Relaxed crystal structures

Mg2H3(BH4) (C2), relaxed in r2SCAN:
{"group": "C2", "cell": {"a": 10.384, "b": 3.844, "c": 7.223, "beta": 120.03}, "sites": [["Mg", "4c", 0.8811, 0, 0.1133], ["B", "2b", 0, 0.0266, 0.5], ["H", "2a", 0, -0.0163, 0], ["H", "4c", 0.832, 0.4958, 0.0641], ["H", "4c", 0.0397, 0.2143, 0.4022], ["H", "4c", 0.895, 0.8363, 0.3892]]}

MgBe2H6 (F222), relaxed in r2SCAN:
{"group": "F222", "cell": {"a": 8.644, "b": 4.715, "c": 10.61}, "sites": [["Mg", "4c", 0.25, 0.25, 0.25], ["Be", "8g", 0, 0, 0.0942], ["H", "8f", 0, 0.2269, 0], ["H", "16k", 0.1369, -0.0087, 0.1653]]}
